Relaxed structures from a DFT study of the step H* + H* → H2(g) (with one atom from each of two neighbouring top atoms that aren't dimerised (SiH-H and GeH-H); each site atom also has an outer H) on H-covered Si(001)-2×1

They can include metastable forms, forms that only their symmetry keeps from distorting, and reference structures, such as a clean host or a free molecule. Many lattices were held, and may come from another functional. Learned potentials proposed many of the starting structures, and made any amorphous part.

A slab (1 Ge, 50 H and 111 Si atoms), relaxed in r2SCAN+rVV10 with the first 64 atoms held:
162
Lattice="15.3748 0 0 0 15.3748 0 0 0 20" pbc="T T F"
H 1.922 0.789 4.75
H 5.766 0.789 4.75
H 9.609 0.789 4.75
H 13.453 0.789 4.75
H 1.922 3.055 4.75
H 5.766 3.055 4.75
H 9.609 3.055 4.75
H 13.453 3.055 4.75
H 1.922 4.633 4.75
H 5.766 4.633 4.75
H 9.609 4.633 4.75
H 13.453 4.633 4.75
H 1.922 6.899 4.75
H 5.766 6.899 4.75
H 9.609 6.899 4.75
H 13.453 6.899 4.75
H 1.922 8.476 4.75
H 5.766 8.476 4.75
H 9.609 8.476 4.75
H 13.453 8.476 4.75
H 1.922 10.742 4.75
H 5.766 10.742 4.75
H 9.609 10.742 4.75
H 13.453 10.742 4.75
H 1.922 12.32 4.75
H 5.766 12.32 4.75
H 9.609 12.32 4.75
H 13.453 12.32 4.75
H 1.922 14.586 4.75
H 5.766 14.586 4.75
H 9.609 14.586 4.75
H 13.453 14.586 4.75
Si 1.922 1.922 5.718
Si 5.766 1.922 5.718
Si 9.609 1.922 5.718
Si 13.453 1.922 5.718
Si 1.922 5.766 5.718
Si 5.766 5.766 5.718
Si 9.609 5.766 5.718
Si 13.453 5.766 5.718
Si 1.922 9.609 5.718
Si 5.766 9.609 5.718
Si 9.609 9.609 5.718
Si 13.453 9.609 5.718
Si 1.922 13.453 5.718
Si 5.766 13.453 5.718
Si 9.609 13.453 5.718
Si 13.453 13.453 5.718
Si 0 1.922 7.077
Si 3.844 1.922 7.077
Si 7.687 1.922 7.077
Si 11.531 1.922 7.077
Si 0 5.766 7.077
Si 3.844 5.766 7.077
Si 7.687 5.766 7.077
Si 11.531 5.766 7.077
Si 0 9.609 7.077
Si 3.844 9.609 7.077
Si 7.687 9.609 7.077
Si 11.531 9.609 7.077
Si 0 13.453 7.077
Si 3.844 13.453 7.077
Si 7.687 13.453 7.077
Si 11.531 13.453 7.077
Si 3.877 0 8.433
Si 7.654 0 8.432
Si 11.564 0 8.433
Si 15.342 0 8.433
Si 3.871 3.84 8.424
Si 7.667 3.848 8.442
Si 11.551 3.848 8.442
Si 15.348 3.839 8.424
Si 3.875 7.687 8.431
Si 7.654 7.687 8.435
Si 11.566 7.687 8.434
Si 15.342 7.687 8.432
Si 3.871 11.535 8.424
Si 7.667 11.527 8.442
Si 11.551 11.527 8.442
Si 15.349 11.535 8.424
Si 1.922 0 9.705
Si 9.608 0 9.703
Si 1.922 3.842 9.703
Si 1.922 7.687 9.705
Si 9.61 7.687 9.708
Si 1.922 11.533 9.703
Si 9.608 3.878 9.754
Si 9.609 11.497 9.754
Si 5.765 0 9.874
Si 13.453 0 9.874
Si 5.758 3.829 9.852
Si 13.461 3.828 9.851
Si 5.763 7.687 9.872
Si 13.455 7.687 9.874
Si 5.758 11.545 9.852
Si 13.462 11.547 9.851
Si 1.921 1.921 11.018
Si 9.608 1.923 11.022
Si 1.922 5.763 11.016
Si 1.922 9.611 11.016
Si 1.922 13.453 11.019
Si 9.608 13.451 11.023
Si 9.61 5.823 11.089
Si 9.61 9.552 11.09
Si 5.751 5.739 11.242
Si 13.469 5.736 11.242
Si 5.751 9.635 11.243
Si 13.469 9.638 11.242
Si 5.764 1.922 11.273
Si 13.453 1.921 11.273
Si 5.764 13.453 11.272
Si 13.453 13.453 11.273
Si 0.11 1.922 12.512
Si 3.733 1.922 12.511
Si 7.796 1.92 12.514
Si 11.42 1.916 12.513
Si 11.474 5.738 12.518
Si 0.109 5.761 12.505
Si 3.736 5.761 12.504
Si 7.746 5.758 12.522
Si 0.109 9.613 12.504
Si 3.736 9.613 12.504
Si 7.746 9.617 12.523
Si 11.474 9.637 12.518
Si 0.11 13.453 12.512
Si 3.733 13.453 12.512
Si 7.796 13.454 12.514
Si 11.42 13.458 12.513
Si 0.718 0 13.729
Si 3.126 0 13.729
Si 8.405 0 13.735
Si 10.812 0 13.735
Si 0.719 3.844 13.729
Si 3.126 3.845 13.728
Si 8.4 3.841 13.737
Si 10.814 3.833 13.737
Si 0.72 7.687 13.714
Si 3.125 7.687 13.714
Si 0.719 11.53 13.728
Si 3.126 11.53 13.728
Si 8.4 11.534 13.737
Si 10.814 11.542 13.737
Si 7.551 7.687 13.848
Ge 11.664 7.687 13.879
H 6.17 7.687 14.415
H 13.086 7.687 14.466
H 8.493 7.687 14.998
H 0.184 0 15.123
H 3.66 0.001 15.123
H 7.869 -0.001 15.128
H 11.349 0 15.127
H 0.183 3.846 15.122
H 3.662 3.846 15.121
H 7.874 3.829 15.134
H 11.343 3.825 15.133
H 0.208 7.687 15.115
H 3.639 7.688 15.114
H 10.7 7.688 15.068
H 0.183 11.528 15.121
H 3.662 11.529 15.121
H 7.874 11.546 15.134
H 11.343 11.55 15.133

A slab (1 Ge, 50 H and 111 Si atoms), relaxed in rev-vdW-DF2 with the first 64 atoms held:
162
Lattice="15.3748 0 0 0 15.3748 0 0 0 20" pbc="T T F"
H 1.922 0.789 4.75
H 5.766 0.789 4.75
H 9.609 0.789 4.75
H 13.453 0.789 4.75
H 1.922 3.055 4.75
H 5.766 3.055 4.75
H 9.609 3.055 4.75
H 13.453 3.055 4.75
H 1.922 4.633 4.75
H 5.766 4.633 4.75
H 9.609 4.633 4.75
H 13.453 4.633 4.75
H 1.922 6.899 4.75
H 5.766 6.899 4.75
H 9.609 6.899 4.75
H 13.453 6.899 4.75
H 1.922 8.476 4.75
H 5.766 8.476 4.75
H 9.609 8.476 4.75
H 13.453 8.476 4.75
H 1.922 10.742 4.75
H 5.766 10.742 4.75
H 9.609 10.742 4.75
H 13.453 10.742 4.75
H 1.922 12.32 4.75
H 5.766 12.32 4.75
H 9.609 12.32 4.75
H 13.453 12.32 4.75
H 1.922 14.586 4.75
H 5.766 14.586 4.75
H 9.609 14.586 4.75
H 13.453 14.586 4.75
Si 1.922 1.922 5.718
Si 5.766 1.922 5.718
Si 9.609 1.922 5.718
Si 13.453 1.922 5.718
Si 1.922 5.766 5.718
Si 5.766 5.766 5.718
Si 9.609 5.766 5.718
Si 13.453 5.766 5.718
Si 1.922 9.609 5.718
Si 5.766 9.609 5.718
Si 9.609 9.609 5.718
Si 13.453 9.609 5.718
Si 1.922 13.453 5.718
Si 5.766 13.453 5.718
Si 9.609 13.453 5.718
Si 13.453 13.453 5.718
Si 0 1.922 7.077
Si 3.844 1.922 7.077
Si 7.687 1.922 7.077
Si 11.531 1.922 7.077
Si 0 5.766 7.077
Si 3.844 5.766 7.077
Si 7.687 5.766 7.077
Si 11.531 5.766 7.077
Si 0 9.609 7.077
Si 3.844 9.609 7.077
Si 7.687 9.609 7.077
Si 11.531 9.609 7.077
Si 0 13.453 7.077
Si 3.844 13.453 7.077
Si 7.687 13.453 7.077
Si 11.531 13.453 7.077
Si 3.877 0 8.444
Si 7.653 0 8.443
Si 11.565 0 8.444
Si 15.341 0 8.445
Si 3.87 3.84 8.435
Si 15.349 3.839 8.435
Si 3.875 7.687 8.443
Si 7.652 7.687 8.446
Si 11.567 7.687 8.445
Si 15.342 7.687 8.444
Si 3.87 11.535 8.435
Si 15.349 11.536 8.435
Si 7.667 3.848 8.453
Si 11.551 3.848 8.453
Si 7.668 11.527 8.453
Si 11.551 11.527 8.453
Si 1.922 0 9.727
Si 9.608 0 9.724
Si 1.922 3.842 9.725
Si 1.922 7.687 9.727
Si 9.611 7.687 9.727
Si 1.922 11.533 9.725
Si 9.609 3.879 9.776
Si 9.609 11.495 9.776
Si 5.765 0 9.893
Si 13.453 0 9.894
Si 5.758 3.828 9.87
Si 13.462 3.828 9.869
Si 5.762 7.687 9.892
Si 13.455 7.687 9.895
Si 5.758 11.546 9.87
Si 13.462 11.547 9.869
Si 1.922 5.763 11.049
Si 1.922 9.611 11.048
Si 1.921 1.921 11.051
Si 9.608 1.923 11.053
Si 9.611 5.824 11.121
Si 9.61 9.551 11.122
Si 1.922 13.453 11.052
Si 9.608 13.451 11.053
Si 5.764 1.922 11.3
Si 13.453 1.922 11.3
Si 5.752 5.738 11.268
Si 13.469 5.735 11.27
Si 5.752 9.637 11.269
Si 13.469 9.639 11.27
Si 5.764 13.453 11.299
Si 13.453 13.453 11.3
Si 0.106 5.761 12.544
Si 3.74 5.761 12.542
Si 0.106 9.613 12.544
Si 3.74 9.613 12.542
Si 0.107 1.922 12.552
Si 3.736 1.922 12.551
Si 7.793 1.92 12.552
Si 11.422 1.916 12.551
Si 11.477 5.737 12.559
Si 7.744 5.758 12.561
Si 7.744 9.616 12.561
Si 11.477 9.638 12.559
Si 0.107 13.452 12.552
Si 3.736 13.453 12.552
Si 7.793 13.454 12.552
Si 11.422 13.459 12.551
Si 0.713 0 13.781
Si 3.13 0 13.781
Si 8.399 0 13.785
Si 10.815 0 13.784
Si 0.714 3.845 13.78
Si 3.131 3.845 13.78
Si 8.395 3.841 13.787
Si 10.817 3.831 13.788
Si 0.718 7.687 13.765
Si 3.13 7.687 13.764
Si 0.714 11.529 13.78
Si 3.131 11.529 13.78
Si 8.395 11.534 13.787
Si 10.817 11.544 13.788
Si 7.545 7.687 13.898
Ge 11.672 7.687 13.937
H 6.153 7.687 14.47
H 13.107 7.687 14.527
H 8.498 7.687 15.054
H 10.697 7.687 15.135
H 0.168 0 15.184
H 3.676 0.001 15.184
H 7.852 -0.001 15.187
H 11.364 0.001 15.186
H 0.167 3.847 15.183
H 3.679 3.848 15.182
H 7.856 3.829 15.192
H 11.358 3.823 15.193
H 0.196 7.687 15.176
H 3.654 7.688 15.174
H 0.167 11.527 15.183
H 3.679 11.528 15.182
H 7.856 11.546 15.192
H 11.358 11.552 15.193

A slab (1 Ge, 50 H and 111 Si atoms), relaxed in PBEsol with the first 64 atoms held:
162
Lattice="15.3748 0 0 0 15.3748 0 0 0 20" pbc="T T F"
H 1.922 0.789 4.75
H 5.766 0.789 4.75
H 9.609 0.789 4.75
H 13.453 0.789 4.75
H 1.922 3.055 4.75
H 5.766 3.055 4.75
H 9.609 3.055 4.75
H 13.453 3.055 4.75
H 1.922 4.633 4.75
H 5.766 4.633 4.75
H 9.609 4.633 4.75
H 13.453 4.633 4.75
H 1.922 6.899 4.75
H 5.766 6.899 4.75
H 9.609 6.899 4.75
H 13.453 6.899 4.75
H 1.922 8.476 4.75
H 5.766 8.476 4.75
H 9.609 8.476 4.75
H 13.453 8.476 4.75
H 1.922 10.742 4.75
H 5.766 10.742 4.75
H 9.609 10.742 4.75
H 13.453 10.742 4.75
H 1.922 12.32 4.75
H 5.766 12.32 4.75
H 9.609 12.32 4.75
H 13.453 12.32 4.75
H 1.922 14.586 4.75
H 5.766 14.586 4.75
H 9.609 14.586 4.75
H 13.453 14.586 4.75
Si 1.922 1.922 5.718
Si 5.766 1.922 5.718
Si 9.609 1.922 5.718
Si 13.453 1.922 5.718
Si 1.922 5.766 5.718
Si 5.766 5.766 5.718
Si 9.609 5.766 5.718
Si 13.453 5.766 5.718
Si 1.922 9.609 5.718
Si 5.766 9.609 5.718
Si 9.609 9.609 5.718
Si 13.453 9.609 5.718
Si 1.922 13.453 5.718
Si 5.766 13.453 5.718
Si 9.609 13.453 5.718
Si 13.453 13.453 5.718
Si 0 1.922 7.077
Si 3.844 1.922 7.077
Si 7.687 1.922 7.077
Si 11.531 1.922 7.077
Si 0 5.766 7.077
Si 3.844 5.766 7.077
Si 7.687 5.766 7.077
Si 11.531 5.766 7.077
Si 0 9.609 7.077
Si 3.844 9.609 7.077
Si 7.687 9.609 7.077
Si 11.531 9.609 7.077
Si 0 13.453 7.077
Si 3.844 13.453 7.077
Si 7.687 13.453 7.077
Si 11.531 13.453 7.077
Si 3.879 0 8.432
Si 7.651 0 8.431
Si 11.567 0 8.431
Si 15.34 0 8.432
Si 3.872 3.84 8.424
Si 7.666 3.848 8.441
Si 11.552 3.848 8.442
Si 15.347 3.84 8.423
Si 3.878 7.687 8.431
Si 7.65 7.687 8.434
Si 11.569 7.687 8.433
Si 15.34 7.687 8.432
Si 3.872 11.535 8.424
Si 7.666 11.527 8.441
Si 11.552 11.527 8.442
Si 15.347 11.535 8.423
Si 1.922 0 9.702
Si 9.609 0 9.699
Si 1.922 3.842 9.702
Si 1.922 7.687 9.703
Si 9.61 7.687 9.702
Si 1.922 11.532 9.702
Si 13.461 3.828 9.85
Si 9.609 3.88 9.753
Si 9.609 11.495 9.753
Si 13.461 11.547 9.85
Si 5.765 0 9.874
Si 13.453 0 9.874
Si 5.758 3.829 9.851
Si 5.763 7.687 9.873
Si 13.455 7.687 9.875
Si 5.758 11.545 9.851
Si 1.921 1.921 11.018
Si 9.608 1.923 11.019
Si 1.922 5.764 11.017
Si 1.922 9.61 11.017
Si 1.922 13.453 11.018
Si 9.608 13.452 11.019
Si 9.61 5.824 11.089
Si 9.61 9.551 11.089
Si 5.751 5.739 11.241
Si 13.468 5.736 11.241
Si 5.752 9.635 11.241
Si 13.468 9.638 11.241
Si 5.764 1.922 11.27
Si 13.454 1.922 11.269
Si 5.764 13.453 11.269
Si 13.454 13.453 11.269
Si 0.109 1.922 12.508
Si 3.734 1.922 12.508
Si 7.796 1.92 12.508
Si 11.421 1.916 12.507
Si 11.474 5.74 12.516
Si 0.107 5.761 12.502
Si 3.737 5.761 12.502
Si 7.746 5.758 12.519
Si 0.107 9.614 12.502
Si 3.737 9.613 12.502
Si 7.746 9.616 12.52
Si 11.474 9.635 12.516
Si 0.109 13.453 12.508
Si 3.734 13.453 12.508
Si 7.796 13.455 12.508
Si 11.421 13.459 12.507
Si 0.722 0 13.722
Si 3.122 0 13.722
Si 8.409 0 13.725
Si 10.808 0 13.725
Si 0.722 3.844 13.722
Si 3.122 3.844 13.722
Si 8.405 3.84 13.726
Si 10.81 3.831 13.727
Si 0.72 7.687 13.71
Si 3.123 7.687 13.71
Si 0.722 11.531 13.722
Si 3.122 11.531 13.722
Si 8.405 11.535 13.726
Si 10.81 11.544 13.727
Si 7.551 7.687 13.845
Ge 11.667 7.687 13.879
H 6.155 7.687 14.418
H 13.101 7.687 14.463
H 8.512 7.687 15
H 0.188 -0.001 15.131
H 3.655 0.001 15.131
H 7.873 -0.001 15.133
H 11.345 0.001 15.133
H 0.187 3.844 15.13
H 3.657 3.845 15.13
H 7.881 3.827 15.139
H 11.336 3.823 15.138
H 0.198 7.687 15.123
H 3.646 7.688 15.123
H 10.686 7.688 15.067
H 0.187 11.529 15.13
H 3.657 11.53 15.13
H 7.88 11.548 15.139
H 11.335 11.553 15.138
